Relaxed structures: In0.375Ga0.625As0.875Sb0.125/Al0.375Ga0.625As0.3125Sb0.6875 on InP(001)

Each layer is strained to the substrate's lattice, and an alloy is one quasirandom cell.

A superlattice of the two layers (Al9As28Ga30In9Sb20), relaxed in r2SCAN:
96
Lattice="8.3226 0 0 0 8.3226 0 0 0 35.7978" pbc="T T T"
In 0.012 0.057 0.813
In 0.015 4.107 0.794
In 4.151 0.014 0.93
Ga 4.154 4.155 0.879
As 2.169 4.144 2.337
As 6.162 4.146 2.287
As 6.274 0.027 2.42
As 2.052 0.027 2.471
Ga 6.221 2.124 3.729
Ga 2.098 6.21 3.73
Ga 6.237 6.213 3.66
Ga 2.114 2.124 3.802
As 8.294 6.144 5.013
As 8.29 2.193 5.087
As 4.204 6.24 5.076
As 4.208 2.084 5.176
Ga 4.252 4.202 6.497
Ga 8.222 4.204 6.498
Ga 4.254 8.281 6.505
In 8.241 8.298 6.517
As 6.234 4.253 7.95
Sb 2.076 4.234 7.955
Sb 2.191 8.245 8.085
As 6.135 8.226 8.065
In 6.198 2.115 9.493
Ga 6.202 6.199 9.484
In 2.117 2.127 9.706
Ga 2.114 6.19 9.655
As 8.282 6.23 10.881
As 4.198 6.122 11.009
As 8.261 2.077 11.089
As 4.221 2.199 11.209
In 4.186 8.272 12.546
Ga 4.193 4.211 12.595
In 8.295 4.215 12.563
In 8.296 8.255 12.554
As 2.173 4.195 14.025
As 6.153 4.199 14.083
As 2.087 8.297 14.099
As 6.235 8.295 14.148
Ga 2.1 2.101 15.39
Ga 6.225 2.098 15.418
Ga 2.119 6.228 15.455
Ga 6.208 6.233 15.49
As 0.006 2.103 16.748
As 4.159 2.079 16.8
As 0.008 6.224 16.777
As 4.158 6.246 16.885
Al 0.008 0.001 18.096
Ga 8.316 4.164 18.136
Ga 4.157 0.036 18.223
Ga 4.17 4.128 18.201
Sb 2.052 4.128 19.715
Sb 2.042 0.023 19.76
Sb 6.285 0.027 19.75
Sb 6.273 4.136 19.758
Ga 2.067 6.209 21.255
Ga 6.259 6.245 21.292
Al 1.965 2.104 21.372
Al 6.372 2.078 21.403
Sb 4.152 2.102 22.832
Sb 4.144 6.224 22.824
As 0.025 2.109 22.887
Sb 0.021 6.226 22.874
Al 0.107 0.113 24.328
Al 4.046 0.005 24.379
Al 0.007 4.06 24.415
Ga 4.161 4.159 24.431
As 2.074 0.036 25.818
Sb 6.242 0.019 25.806
As 2.091 4.131 25.799
As 6.236 4.115 25.801
Ga 2.077 6.234 27.141
Ga 2.156 2.096 27.246
Ga 6.247 6.129 27.211
Ga 6.15 2.165 27.315
As 4.139 2.103 28.734
Sb 0.017 6.222 28.744
Sb 4.146 6.225 28.749
Sb 0.009 2.1 28.768
Ga 4.163 0.117 30.206
Ga 4.138 4.05 30.24
Ga 0.028 4.171 30.326
Al 8.317 8.313 30.321
Sb 6.229 4.12 31.83
Sb 2.119 0.041 31.855
Sb 6.201 0.042 31.866
Sb 2.1 4.115 31.872
Ga 2.149 6.238 33.367
Ga 6.178 6.227 33.368
Al 1.992 2.079 33.525
Al 6.332 2.097 33.519
Sb 0.007 6.251 34.846
As 0.002 2.074 34.935
Sb 4.159 2.159 35.017
Sb 4.158 6.176 35.024
